Relaxed structures from a DFT study of the fcc Cu(111) / 4 atomic planes of CsCl-type RuAl(110) / fcc Cu(111) junction

They can include metastable forms and reference structures, such as a clean host or a free molecule. Learned potentials proposed many of the starting structures, and made any amorphous part.

The stack (Al32Cu179Ru32), relaxed in r2SCAN under constraints:
243
Lattice="5.0934 0 0 -1.4169 19.6328 0 0 0 41" pbc="T T F"
Cu 0.033 1.388 6.5
Cu 2.579 1.388 6.5
Cu 1.29 3.57 6.5
Cu 3.837 3.57 6.5
Cu 0.001 5.751 6.5
Cu 2.547 5.751 6.5
Cu 1.258 7.933 6.5
Cu 3.805 7.933 6.5
Cu -0.031 10.114 6.5
Cu 2.516 10.114 6.5
Cu 1.226 12.296 6.5
Cu 3.773 12.296 6.5
Cu -0.063 14.477 6.5
Cu 2.484 14.477 6.5
Cu 1.194 16.658 6.5
Cu 3.741 16.658 6.5
Cu -0.095 18.84 6.5
Cu 2.452 18.84 6.5
Cu 1.303 0.674 8.562
Cu 3.849 0.674 8.562
Cu 0.013 2.856 8.562
Cu 2.56 2.856 8.562
Cu 1.271 5.037 8.562
Cu 3.817 5.037 8.562
Cu -0.019 7.219 8.562
Cu 2.528 7.219 8.562
Cu 1.239 9.4 8.562
Cu 3.786 9.4 8.562
Cu -0.05 11.582 8.562
Cu 2.496 11.582 8.562
Cu 1.207 13.763 8.562
Cu 3.754 13.763 8.562
Cu -0.082 15.944 8.562
Cu 2.464 15.944 8.562
Cu 1.175 18.126 8.562
Cu 3.722 18.126 8.562
Cu 1.269 2.139 10.584
Cu 3.815 2.133 10.592
Cu -0.03 4.318 10.577
Cu 2.513 4.323 10.583
Cu 1.241 6.505 10.565
Cu 3.78 6.515 10.588
Cu -0.037 8.709 10.601
Cu 2.52 8.704 10.582
Cu 1.231 10.897 10.625
Cu 3.781 10.894 10.616
Cu -1.383 19.584 10.615
Cu 1.161 19.578 10.621
Cu -0.072 13.071 10.656
Cu 2.476 13.073 10.652
Cu 1.18 15.239 10.672
Cu 3.73 15.234 10.668
Cu -0.098 17.402 10.654
Cu 2.447 17.408 10.651
Cu -0.023 1.454 12.628
Cu 2.496 1.459 12.634
Cu 1.209 3.614 12.62
Cu 3.743 3.621 12.614
Cu -0.046 5.78 12.587
Cu 2.494 5.784 12.619
Cu 1.265 7.942 12.572
Cu 3.796 7.967 12.643
Cu 2.533 10.139 12.635
Cu -0.027 10.16 12.678
Cu 3.729 12.333 12.724
Cu 1.186 12.358 12.742
Cu -0.107 18.901 12.709
Cu 2.456 18.911 12.7
Cu -0.113 14.528 12.791
Cu 2.427 14.541 12.785
Cu 1.189 16.731 12.775
Cu 3.72 16.714 12.763
Cu 3.73 0.915 14.642
Cu -0.156 3.01 14.642
Cu 0.076 7.208 14.622
Cu 1.33 9.278 14.605
Cu 2.414 3.027 14.746
Cu 1.191 5.095 14.652
Cu 3.795 5.132 14.666
Cu 2.584 7.185 14.713
Cu 2.395 11.438 14.742
Cu 1.176 0.867 14.759
Cu 3.88 9.309 14.774
Cu -0.144 11.515 14.808
Cu 3.636 13.696 14.817
Cu -0.038 16.042 14.826
Cu -1.307 18.266 14.834
Cu 1.257 18.342 14.785
Cu 1.091 13.738 14.931
Cu 2.499 16.018 14.937
Ru 2.472 5.007 16.837
Ru 4.151 0.009 16.89
Ru 0.854 2.526 16.864
Al -0.076 5.011 16.949
Ru 4.079 7.503 16.851
Ru 0.755 10.038 16.869
Al 3.398 2.506 16.985
Al 1.534 7.525 16.964
Ru 2.595 12.492 16.957
Ru -0.782 14.853 16.96
Ru 0.929 17.215 16.966
Al 1.603 0.028 17.055
Al 3.309 10.025 17.059
Al 0.045 12.471 17.129
Al 1.763 14.851 17.147
Al 3.477 17.225 17.12
Al -0.09 1.32 19.01
Al 1.623 3.792 18.997
Ru 4.17 3.779 19.011
Al 3.3 6.247 18.982
Ru 0.755 6.257 18.992
Al -0.087 8.725 18.982
Ru 2.457 8.724 19.035
Ru 2.458 1.324 19.059
Al 1.672 11.18 19.069
Ru 4.213 11.194 19.134
Ru -0.699 18.5 19.126
Al 1.844 18.505 19.079
Ru 0.899 13.623 19.205
Al 3.449 13.634 19.161
Al 0.089 16.054 19.152
Ru 2.639 16.055 19.194
Ru 0.744 2.58 21.119
Al -0.086 5.027 21.109
Ru 2.459 5.027 21.091
Al 1.614 7.473 21.113
Ru 4.161 7.467 21.088
Ru 0.765 9.918 21.137
Al 1.577 0.135 21.19
Ru 4.121 0.137 21.16
Al 3.292 2.585 21.157
Al 3.312 9.904 21.176
Ru 2.553 12.37 21.242
Ru 0.995 17.304 21.226
Al 3.54 17.311 21.245
Al 0.014 12.392 21.315
Ru -0.752 14.846 21.274
Al 1.784 14.82 21.35
Al 4.945 1.383 23.2
Al 1.613 3.839 23.17
Al 3.311 6.263 23.153
Al -0.115 8.653 23.167
Al 1.566 11.084 23.193
Al 3.5 13.571 23.24
Al 1.86 18.563 23.24
Ru 2.396 1.383 23.326
Ru 4.16 3.851 23.288
Ru 0.77 6.254 23.265
Ru 2.436 8.652 23.315
Al 0.221 16.096 23.286
Ru -0.693 18.568 23.348
Ru 4.127 11.049 23.391
Ru 2.763 16.109 23.425
Ru 0.956 13.595 23.645
Cu 4.442 7.215 25.344
Cu 0.818 0.492 25.427
Cu 0.523 4.895 25.397
Cu 3.083 4.979 25.397
Cu 1.886 7.214 25.401
Cu 0.813 9.533 25.353
Cu 2.237 11.612 25.449
Cu 3.36 0.427 25.468
Cu 4.493 2.635 25.467
Cu 1.97 2.74 25.461
Cu 3.411 9.489 25.467
Cu -0.191 11.973 25.522
Cu -0.746 15.758 25.537
Cu 0.619 17.875 25.457
Cu 3.124 17.875 25.465
Cu 3.149 13.741 25.582
Cu 1.68 15.624 25.576
Cu 0.653 6.409 27.442
Cu 0.685 2.02 27.516
Cu 3.219 2.003 27.517
Cu 1.903 4.23 27.499
Cu 4.438 4.207 27.476
Cu 3.204 6.428 27.47
Cu -0.561 8.602 27.485
Cu 1.978 8.628 27.455
Cu 0.668 10.791 27.513
Cu 3.241 10.814 27.538
Cu 1.788 12.979 27.493
Cu -0.696 17.303 27.545
Cu 1.841 17.288 27.539
Cu 0.584 19.46 27.515
Cu 3.141 19.463 27.519
Cu -0.724 13.006 27.616
Cu 0.512 15.12 27.606
Cu 3.078 15.147 27.603
Cu 4.468 5.697 29.547
Cu 0.653 7.872 29.549
Cu 1.94 1.331 29.579
Cu 4.489 1.338 29.578
Cu 0.644 3.523 29.566
Cu 3.192 3.515 29.564
Cu 1.918 5.705 29.554
Cu 3.191 7.878 29.556
Cu -0.651 10.049 29.581
Cu 1.897 10.05 29.568
Cu 0.574 12.234 29.59
Cu 3.107 12.238 29.598
Cu -0.722 14.429 29.637
Cu 1.825 14.416 29.606
Cu 0.56 16.613 29.608
Cu 3.107 16.62 29.608
Cu -0.72 18.791 29.588
Cu 1.825 18.791 29.582
Cu 0.662 0.628 31.635
Cu 3.208 0.628 31.635
Cu 1.919 2.81 31.635
Cu 4.466 2.81 31.635
Cu 0.63 4.991 31.635
Cu 3.176 4.991 31.635
Cu 1.887 7.172 31.635
Cu 4.434 7.172 31.635
Cu 0.598 9.354 31.635
Cu 3.145 9.354 31.635
Cu -0.691 11.535 31.635
Cu 1.855 11.535 31.635
Cu 0.566 13.717 31.635
Cu 3.113 13.717 31.635
Cu -0.723 15.898 31.635
Cu 1.823 15.898 31.635
Cu 0.534 18.08 31.635
Cu 3.081 18.08 31.635
Cu 0.642 2.096 33.696
Cu 3.189 2.096 33.696
Cu 1.9 4.277 33.696
Cu 4.446 4.277 33.696
Cu 0.61 6.458 33.696
Cu 3.157 6.458 33.696
Cu 1.868 8.64 33.696
Cu 4.415 8.64 33.696
Cu 0.579 10.821 33.696
Cu 3.125 10.821 33.696
Cu -0.711 13.003 33.696
Cu 1.836 13.003 33.696
Cu 0.547 15.184 33.696
Cu 3.093 15.184 33.696
Cu -0.743 17.366 33.696
Cu 1.804 17.366 33.696
Cu 0.515 19.547 33.696
Cu 3.062 19.547 33.696

The stack (Al32Cu177Ru32), relaxed in r2SCAN under constraints:
241
Lattice="5.0934 0 0 -1.4169 19.6328 0 0 0 41" pbc="T T F"
Cu 0.033 1.388 6.5
Cu 2.579 1.388 6.5
Cu 1.29 3.57 6.5
Cu 3.837 3.57 6.5
Cu 0.001 5.751 6.5
Cu 2.547 5.751 6.5
Cu 1.258 7.933 6.5
Cu 3.805 7.933 6.5
Cu -0.031 10.114 6.5
Cu 2.516 10.114 6.5
Cu 1.226 12.296 6.5
Cu 3.773 12.296 6.5
Cu -0.063 14.477 6.5
Cu 2.484 14.477 6.5
Cu 1.194 16.658 6.5
Cu 3.741 16.658 6.5
Cu -0.095 18.84 6.5
Cu 2.452 18.84 6.5
Cu 1.303 0.674 8.562
Cu 3.849 0.674 8.562
Cu 0.013 2.856 8.562
Cu 2.56 2.856 8.562
Cu 1.271 5.037 8.562
Cu 3.817 5.037 8.562
Cu -0.019 7.219 8.562
Cu 2.528 7.219 8.562
Cu 1.239 9.4 8.562
Cu 3.786 9.4 8.562
Cu -0.05 11.582 8.562
Cu 2.496 11.582 8.562
Cu 1.207 13.763 8.562
Cu 3.754 13.763 8.562
Cu -0.082 15.944 8.562
Cu 2.464 15.944 8.562
Cu 1.175 18.126 8.562
Cu 3.722 18.126 8.562
Cu 1.303 2.147 10.574
Cu 3.847 2.141 10.584
Cu -0.027 4.332 10.578
Cu 2.52 4.33 10.573
Cu 1.22 6.514 10.604
Cu 3.765 6.51 10.604
Cu -0.052 8.686 10.632
Cu 2.499 8.684 10.631
Cu 1.235 10.871 10.626
Cu 3.778 10.861 10.623
Cu -0.073 13.064 10.623
Cu 2.48 13.071 10.615
Cu 3.722 15.247 10.641
Cu -0.094 17.415 10.637
Cu 2.45 17.426 10.645
Cu -1.363 19.598 10.608
Cu 1.184 19.592 10.612
Cu 1.172 15.249 10.651
Cu 0.062 1.494 12.615
Cu 2.585 1.484 12.63
Cu 1.193 3.627 12.594
Cu 3.74 3.622 12.605
Cu 2.417 5.742 12.641
Cu -0.107 5.751 12.649
Cu 1.218 7.916 12.701
Cu 3.753 7.896 12.716
Cu 0.009 10.132 12.714
Cu 2.551 10.099 12.712
Cu 3.731 12.296 12.658
Cu 1.206 12.352 12.663
Cu -0.151 14.514 12.726
Cu 2.402 14.547 12.725
Cu 3.725 16.747 12.724
Cu 1.194 16.765 12.745
Cu -0.048 18.934 12.679
Cu 2.522 18.978 12.702
Cu 1.388 0.959 14.678
Cu 3.97 1.319 14.694
Cu 2.358 3.364 14.68
Cu -0.164 3.808 14.682
Cu 3.578 6.071 14.699
Cu -0.075 8.612 14.699
Cu 1.465 11.037 14.702
Cu 3.511 13.566 14.713
Cu -0.053 15.967 14.729
Cu 1.383 18.416 14.742
Cu 1.032 6.197 14.767
Cu 2.477 8.572 14.802
Cu 4.015 10.999 14.789
Cu 0.964 13.61 14.807
Cu 2.491 15.986 14.836
Cu -1.174 18.296 14.794
Ru 0.689 2.416 16.692
Ru 2.408 4.9 16.715
Ru 2.503 12.27 16.731
Ru 4.158 7.378 16.76
Ru 0.759 9.802 16.774
Ru -0.834 14.722 16.817
Ru 0.866 17.114 16.828
Ru 2.623 19.559 16.784
Al 3.241 2.424 16.884
Al -0.134 4.933 16.891
Al 1.613 7.367 16.912
Al 3.301 9.811 16.906
Al -0.04 12.269 16.858
Al 0.07 19.544 16.942
Al 1.719 14.707 16.97
Al 3.411 17.121 16.99
Ru 2.377 1.199 18.936
Al 4.926 1.21 18.89
Al 1.552 3.655 18.866
Ru 4.099 3.665 18.916
Ru 0.737 6.117 18.94
Al 3.282 6.116 18.891
Al -0.088 8.573 18.922
Al 1.638 11.036 18.91
Ru 4.185 11.033 18.943
Al 3.353 13.466 18.945
Ru 2.461 8.573 18.953
Ru 0.805 13.479 18.993
Al 0.01 15.923 19.008
Ru 2.556 15.92 19.049
Ru -0.789 18.368 19.015
Al 1.755 18.372 18.962
Al 3.243 2.436 21.018
Ru 0.697 2.451 20.993
Al -0.128 4.895 21.039
Ru 2.42 4.885 20.998
Ru 4.142 7.337 21.016
Ru 0.773 9.783 21.02
Al 3.321 9.8 21.034
Ru 2.461 12.242 21.046
Ru 2.671 19.623 21.032
Al 1.542 0.005 21.062
Al 1.594 7.329 21.053
Al -0.084 12.229 21.067
Ru -0.889 14.687 21.099
Ru 0.898 17.167 21.104
Al 1.666 14.712 21.174
Al 3.434 17.14 21.179
Al 4.982 1.236 23.061
Al 1.543 3.654 23.059
Al 3.276 6.102 23.066
Al -0.066 8.566 23.08
Al 1.582 10.997 23.089
Al 3.223 13.443 23.107
Al -0.021 15.933 23.078
Al 1.896 18.433 23.086
Ru 2.429 1.242 23.201
Ru 4.087 3.65 23.169
Ru 0.73 6.102 23.21
Ru 2.483 8.57 23.171
Ru 4.132 10.989 23.202
Ru 0.687 13.418 23.262
Ru -0.659 18.46 23.257
Ru 2.525 15.939 23.51
Cu 3.948 0.424 25.255
Cu 1.341 0.454 25.332
Cu 0.244 2.698 25.258
Cu 2.793 2.73 25.285
Cu 1.509 4.91 25.333
Cu 4.069 5.017 25.307
Cu 2.559 7.169 25.301
Cu 3.825 9.442 25.286
Cu 1.283 9.468 25.296
Cu 0.206 11.697 25.333
Cu 2.701 11.706 25.297
Cu -0.982 13.813 25.349
Cu 0.032 7.271 25.354
Cu 1.695 14.01 25.422
Cu 0.164 15.863 25.444
Cu 3.607 17.683 25.413
Cu 1.159 17.969 25.357
Cu 1.445 2.05 27.348
Cu 3.999 2.037 27.344
Cu 0.156 4.222 27.364
Cu 2.72 4.235 27.371
Cu 1.356 6.428 27.371
Cu 3.908 6.451 27.385
Cu 2.627 8.64 27.35
Cu 0.083 8.667 27.397
Cu 1.399 10.847 27.391
Cu 3.948 10.85 27.355
Cu 0.134 13.044 27.408
Cu 2.673 13.02 27.433
Cu 3.797 15.22 27.361
Cu -0.04 17.354 27.446
Cu -1.301 19.482 27.373
Cu 1.262 19.524 27.387
Cu 1.301 15.21 27.494
Cu 2.469 17.345 27.466
Cu 0.146 1.372 29.432
Cu 2.692 1.38 29.439
Cu 1.404 3.549 29.436
Cu 3.95 3.542 29.438
Cu 0.098 5.723 29.438
Cu 2.645 5.73 29.441
Cu 1.365 7.911 29.435
Cu 3.906 7.919 29.442
Cu 0.087 10.104 29.448
Cu 2.641 10.096 29.434
Cu 1.343 12.282 29.465
Cu 3.9 12.273 29.455
Cu 0.012 14.466 29.469
Cu 2.577 14.466 29.475
Cu 3.811 16.648 29.47
Cu 1.264 16.654 29.504
Cu -0.002 18.841 29.461
Cu 2.544 18.838 29.469
Cu 1.404 0.665 31.506
Cu 3.951 0.665 31.506
Cu 0.115 2.847 31.506
Cu 2.661 2.847 31.506
Cu 1.372 5.028 31.506
Cu 3.919 5.028 31.506
Cu 0.083 7.21 31.506
Cu 2.629 7.21 31.506
Cu 1.34 9.391 31.506
Cu 3.887 9.391 31.506
Cu 0.051 11.572 31.506
Cu 2.598 11.572 31.506
Cu 1.308 13.754 31.506
Cu 3.855 13.754 31.506
Cu 0.019 15.935 31.506
Cu 2.566 15.935 31.506
Cu -1.27 18.117 31.506
Cu 1.276 18.117 31.506
Cu 1.385 2.133 33.568
Cu 3.931 2.133 33.568
Cu 0.095 4.314 33.568
Cu 2.642 4.314 33.568
Cu 1.353 6.496 33.568
Cu 3.899 6.496 33.568
Cu 0.063 8.677 33.568
Cu 2.61 8.677 33.568
Cu 1.321 10.858 33.568
Cu 3.868 10.858 33.568
Cu 0.032 13.04 33.568
Cu 2.578 13.04 33.568
Cu 1.289 15.221 33.568
Cu 3.836 15.221 33.568
Cu 0 17.403 33.568
Cu 2.546 17.403 33.568
Cu -1.29 19.584 33.568
Cu 1.257 19.584 33.568

The stack (Al32Cu177Ru32), relaxed in r2SCAN under constraints:
241
Lattice="5.0934 0 0 -1.4169 19.6328 0 0 0 41" pbc="T T F"
Cu 0.033 1.388 6.5
Cu 2.579 1.388 6.5
Cu 1.29 3.57 6.5
Cu 3.837 3.57 6.5
Cu 0.001 5.751 6.5
Cu 2.547 5.751 6.5
Cu 1.258 7.933 6.5
Cu 3.805 7.933 6.5
Cu -0.031 10.114 6.5
Cu 2.516 10.114 6.5
Cu 1.226 12.296 6.5
Cu 3.773 12.296 6.5
Cu -0.063 14.477 6.5
Cu 2.484 14.477 6.5
Cu 1.194 16.658 6.5
Cu 3.741 16.658 6.5
Cu -0.095 18.84 6.5
Cu 2.452 18.84 6.5
Cu 1.303 0.674 8.562
Cu 3.849 0.674 8.562
Cu 0.013 2.856 8.562
Cu 2.56 2.856 8.562
Cu 1.271 5.037 8.562
Cu 3.817 5.037 8.562
Cu -0.019 7.219 8.562
Cu 2.528 7.219 8.562
Cu 1.239 9.4 8.562
Cu 3.786 9.4 8.562
Cu -0.05 11.582 8.562
Cu 2.496 11.582 8.562
Cu 1.207 13.763 8.562
Cu 3.754 13.763 8.562
Cu -0.082 15.944 8.562
Cu 2.464 15.944 8.562
Cu 1.175 18.126 8.562
Cu 3.722 18.126 8.562
Cu 1.314 2.134 10.597
Cu 3.843 2.132 10.602
Cu -0.026 4.33 10.586
Cu 2.526 4.329 10.593
Cu 1.231 6.51 10.625
Cu 3.769 6.514 10.621
Cu -0.041 8.692 10.638
Cu 2.507 8.689 10.635
Cu 1.239 10.88 10.623
Cu 3.781 10.87 10.623
Cu -0.08 13.069 10.617
Cu 2.475 13.076 10.609
Cu 3.719 15.246 10.627
Cu 1.169 15.25 10.64
Cu -0.094 17.407 10.607
Cu 2.449 17.422 10.616
Cu -1.358 19.593 10.577
Cu 1.184 19.602 10.608
Cu 0.077 1.42 12.61
Cu 3.758 3.548 12.628
Cu 1.181 3.575 12.6
Cu -0.049 18.913 12.619
Cu 2.526 18.961 12.635
Cu 2.436 5.707 12.693
Cu -0.098 5.752 12.663
Cu 1.245 7.937 12.715
Cu 3.778 7.937 12.725
Cu 2.551 10.139 12.706
Cu 0.015 10.18 12.71
Cu 3.712 12.336 12.656
Cu 1.185 12.396 12.652
Cu -0.155 14.553 12.709
Cu 2.397 14.583 12.708
Cu 1.198 16.793 12.715
Cu 3.726 16.766 12.688
Cu 2.564 1.426 12.764
Cu 4.086 1.671 14.69
Cu 2.361 3.709 14.667
Cu -0.168 4.108 14.67
Cu 3.594 6.342 14.706
Cu -0.036 8.751 14.713
Cu 1.535 11.159 14.707
Cu 3.521 13.659 14.693
Cu -0.063 16.072 14.686
Cu -1.176 18.464 14.731
Cu 1.376 18.667 14.675
Cu 1.052 6.391 14.778
Cu 2.512 8.733 14.819
Cu 4.081 11.122 14.801
Cu 0.972 13.707 14.785
Cu 2.481 16.091 14.788
Ru 0.66 2.636 16.616
Al 1.474 0.165 16.744
Ru 4.032 0.151 16.684
Ru 2.46 5.136 16.728
Ru 2.511 12.441 16.739
Ru 0.837 17.325 16.722
Al 3.214 2.65 16.836
Ru 4.184 7.585 16.802
Ru 0.774 9.983 16.8
Ru -0.862 14.884 16.774
Al -0.08 5.163 16.904
Al 1.639 7.573 16.946
Al 3.314 10 16.939
Al -0.035 12.435 16.86
Al 1.684 14.886 16.913
Al 3.38 17.304 16.89
Ru 2.352 1.388 18.837
Al 4.907 1.408 18.807
Al 1.563 3.847 18.825
Al 1.731 18.571 18.845
Ru 4.114 3.86 18.88
Al 3.32 6.32 18.923
Al 1.657 11.228 18.945
Al 3.351 13.659 18.929
Al -0.013 16.123 18.91
Ru -0.809 18.584 18.876
Ru 0.774 6.317 18.97
Al -0.053 8.777 18.975
Ru 2.493 8.771 19.004
Ru 4.205 11.226 18.974
Ru 0.805 13.668 18.961
Ru 2.533 16.118 18.95
Ru 4.032 0.181 20.927
Ru 0.677 2.617 20.925
Al 1.49 0.19 20.958
Al 3.218 2.605 20.953
Ru 2.447 5.048 20.977
Al -0.106 5.061 21.041
Ru -0.895 14.919 21.032
Ru 0.855 17.379 20.978
Al 3.407 17.374 21.022
Al 1.652 7.517 21.113
Ru 4.201 7.521 21.058
Ru 0.821 9.991 21.084
Al 3.369 10.004 21.093
Al -0.055 12.451 21.079
Ru 2.491 12.462 21.067
Al 1.652 14.919 21.08
Al 4.901 1.393 22.973
Al 1.524 3.778 22.988
Al 3.348 6.222 23.04
Al -0.045 16.205 23.043
Al 1.768 18.646 22.995
Al 0.047 8.726 23.119
Al 1.659 11.233 23.134
Al 3.268 13.727 23.104
Ru -0.777 18.659 23.14
Ru 2.354 1.393 23.151
Ru 4.068 3.755 23.151
Ru 0.806 6.209 23.235
Ru 2.594 8.749 23.238
Ru 4.204 11.237 23.248
Ru 0.72 13.709 23.222
Ru 2.5 16.222 23.212
Cu 4.207 0.225 25.177
Cu 0.523 2.51 25.174
Cu 1.65 0.193 25.28
Cu 3.071 2.544 25.289
Cu 1.782 4.739 25.287
Cu 2.84 6.947 25.329
Cu -0.801 13.225 25.346
Cu 0.462 15.382 25.33
Cu -1.037 17.533 25.325
Cu 1.529 17.612 25.285
Cu 4.335 4.815 25.356
Cu 4.12 9.07 25.376
Cu 2.905 11.121 25.427
Cu 0.417 11.158 25.43
Cu 1.773 13.245 25.439
Cu 0.297 6.98 25.504
Cu 1.537 9.046 25.48
Cu 3.002 15.337 25.455
Cu 1.738 1.719 27.312
Cu 4.292 1.71 27.32
Cu -0.983 19.149 27.334
Cu 1.58 19.167 27.347
Cu 0.444 3.893 27.357
Cu 2.994 3.917 27.373
Cu 1.654 6.092 27.422
Cu 0.32 16.978 27.396
Cu 2.851 16.969 27.407
Cu 4.187 6.113 27.465
Cu 0.356 8.313 27.53
Cu 2.92 8.287 27.456
Cu 1.666 10.474 27.507
Cu 4.221 10.469 27.472
Cu 0.417 12.637 27.469
Cu 2.973 12.632 27.475
Cu -0.864 14.789 27.462
Cu 1.653 14.796 27.466
Cu 0.45 1.011 29.429
Cu 2.993 1.017 29.435
Cu 1.703 3.181 29.443
Cu 4.247 3.179 29.447
Cu 0.311 18.48 29.449
Cu 0.398 5.354 29.474
Cu 2.942 5.357 29.483
Cu 1.665 7.543 29.498
Cu 4.201 7.548 29.518
Cu 0.387 9.749 29.533
Cu 2.941 9.738 29.508
Cu 1.659 11.934 29.518
Cu 4.209 11.929 29.511
Cu 0.363 14.11 29.512
Cu 2.909 14.117 29.505
Cu -0.947 16.303 29.48
Cu 1.597 16.297 29.486
Cu 2.858 18.474 29.452
Cu 1.715 0.307 31.537
Cu 4.262 0.307 31.537
Cu 0.426 2.488 31.537
Cu 2.972 2.488 31.537
Cu 1.683 4.67 31.537
Cu 4.23 4.67 31.537
Cu 0.394 6.851 31.537
Cu 2.94 6.851 31.537
Cu 1.651 9.032 31.537
Cu 4.198 9.032 31.537
Cu 0.362 11.214 31.537
Cu 2.909 11.214 31.537
Cu -0.927 13.395 31.537
Cu 1.619 13.395 31.537
Cu 0.33 15.577 31.537
Cu 2.877 15.577 31.537
Cu -0.959 17.758 31.537
Cu 1.587 17.758 31.537
Cu 1.696 1.774 33.599
Cu 4.242 1.774 33.599
Cu 0.406 3.956 33.599
Cu 2.953 3.956 33.599
Cu 1.664 6.137 33.599
Cu 4.21 6.137 33.599
Cu 0.374 8.318 33.599
Cu 2.921 8.318 33.599
Cu 1.632 10.5 33.599
Cu 4.179 10.5 33.599
Cu 0.343 12.681 33.599
Cu 2.889 12.681 33.599
Cu -0.947 14.863 33.599
Cu 1.6 14.863 33.599
Cu 0.311 17.044 33.599
Cu 2.857 17.044 33.599
Cu -0.979 19.226 33.599
Cu 1.568 19.226 33.599

One of the parted halves (Al32Cu90Ru32), relaxed in r2SCAN with the first 36 atoms held:
154
Lattice="5.0934 0 0 -1.4169 19.6328 0 0 0 41" pbc="T T F"
Cu 0.033 1.388 6.5
Cu 2.579 1.388 6.5
Cu 1.29 3.57 6.5
Cu 3.837 3.57 6.5
Cu 0.001 5.751 6.5
Cu 2.547 5.751 6.5
Cu 1.258 7.933 6.5
Cu 3.805 7.933 6.5
Cu -0.031 10.114 6.5
Cu 2.516 10.114 6.5
Cu 1.226 12.296 6.5
Cu 3.773 12.296 6.5
Cu -0.063 14.477 6.5
Cu 2.484 14.477 6.5
Cu 1.194 16.658 6.5
Cu 3.741 16.658 6.5
Cu -0.095 18.84 6.5
Cu 2.452 18.84 6.5
Cu 1.303 0.674 8.562
Cu 3.849 0.674 8.562
Cu 0.013 2.856 8.562
Cu 2.56 2.856 8.562
Cu 1.271 5.037 8.562
Cu 3.817 5.037 8.562
Cu -0.019 7.219 8.562
Cu 2.528 7.219 8.562
Cu 1.239 9.4 8.562
Cu 3.786 9.4 8.562
Cu -0.05 11.582 8.562
Cu 2.496 11.582 8.562
Cu 1.207 13.763 8.562
Cu 3.754 13.763 8.562
Cu -0.082 15.944 8.562
Cu 2.464 15.944 8.562
Cu 1.175 18.126 8.562
Cu 3.722 18.126 8.562
Cu 1.298 2.171 10.628
Cu 3.848 2.169 10.62
Cu 2.515 8.684 10.646
Cu 1.227 10.856 10.618
Cu 3.776 10.861 10.612
Cu -0.083 13.05 10.585
Cu 2.464 13.043 10.592
Cu 1.165 15.233 10.588
Cu 3.715 15.227 10.58
Cu -0.107 17.412 10.569
Cu 2.433 17.423 10.593
Cu -1.385 19.616 10.605
Cu 1.172 19.611 10.586
Cu -0.006 4.345 10.658
Cu 2.543 4.346 10.653
Cu 1.247 6.514 10.67
Cu 3.797 6.509 10.665
Cu -0.031 8.679 10.65
Cu 2.602 1.415 12.644
Cu 1.146 12.371 12.633
Cu 3.721 12.364 12.629
Cu -0.136 14.524 12.627
Cu 2.402 14.528 12.62
Cu 1.153 16.693 12.63
Cu 3.708 16.687 12.595
Cu -0.077 18.848 12.579
Cu 0.043 1.435 12.683
Cu 1.253 3.635 12.745
Cu 3.795 3.612 12.731
Cu -0.039 10.184 12.703
Cu 2.523 10.191 12.69
Cu 2.453 18.873 12.651
Cu -0.04 5.81 12.789
Cu 2.499 5.819 12.78
Cu 1.264 8.012 12.765
Cu 3.794 7.995 12.754
Cu 1.396 0.546 14.612
Cu 2.372 11.823 14.637
Cu -1.259 18.106 14.633
Cu 1.081 13.933 14.749
Cu 3.603 13.91 14.655
Cu -0.135 15.995 14.671
Cu 2.468 16.029 14.671
Cu 1.257 18.084 14.736
Cu 3.948 0.58 14.775
Cu 2.453 2.717 14.754
Cu -0.087 2.791 14.813
Cu 3.72 4.992 14.816
Cu 0.047 7.344 14.82
Cu 1.317 9.631 14.775
Cu 3.845 9.559 14.816
Cu -0.18 11.785 14.767
Cu 1.174 5.025 14.923
Cu 2.583 7.314 14.922
Ru 0.893 1.346 16.879
Ru 2.86 10.965 16.892
Ru -0.439 13.479 16.882
Ru 1.17 15.963 16.857
Ru 2.782 18.449 16.878
Ru 2.717 3.793 16.956
Ru 4.424 6.161 16.951
Ru 1.039 8.524 16.966
Al 2.106 13.464 16.988
Al 3.716 15.964 16.962
Al 0.235 18.473 16.983
Al 3.442 1.332 17.059
Al 0.167 3.776 17.105
Al 1.877 6.158 17.12
Al 3.588 8.541 17.104
Al 0.31 10.976 17.055
Al 0.053 0.042 19.013
Al 3.705 12.264 19.024
Al 0.33 14.742 19.02
Ru 2.877 14.728 19.021
Ru -0.536 17.208 19.017
Al 2.01 17.194 19.016
Ru 2.597 0.038 19.054
Al 1.802 2.49 19.073
Ru 4.347 2.5 19.12
Al 3.563 4.946 19.141
Al 0.193 7.363 19.145
Ru -0.589 9.809 19.124
Al 1.955 9.819 19.083
Ru 1.16 12.268 19.06
Ru 1.013 4.935 19.167
Ru 2.743 7.375 19.168
Ru -0.543 13.517 21.121
Al 2.004 13.517 21.146
Ru 1.172 15.969 21.11
Al 3.719 15.972 21.126
Al 0.335 18.418 21.141
Ru 2.882 18.425 21.114
Ru 0.934 1.239 21.153
Al 3.48 1.239 21.188
Al 0.13 3.695 21.249
Ru 2.677 3.693 21.208
Ru 4.425 6.153 21.238
Ru 1.079 8.615 21.213
Al 0.28 11.071 21.194
Ru 2.826 11.066 21.162
Al 1.879 6.153 21.279
Al 3.626 8.61 21.252
Al 0.062 -0.002 23.221
Al 3.697 12.31 23.23
Al 0.318 14.749 23.203
Ru 2.865 14.752 23.24
Ru -0.52 17.189 23.241
Al 2.027 17.191 23.199
Al 1.791 2.449 23.266
Ru 4.34 2.445 23.317
Al 3.545 4.914 23.307
Al 0.214 7.391 23.308
Ru -0.588 9.86 23.319
Al 1.961 9.856 23.272
Ru 1.148 12.311 23.276
Ru 1.194 19.628 23.266
Ru 1.001 4.914 23.358
Ru 2.76 7.391 23.36
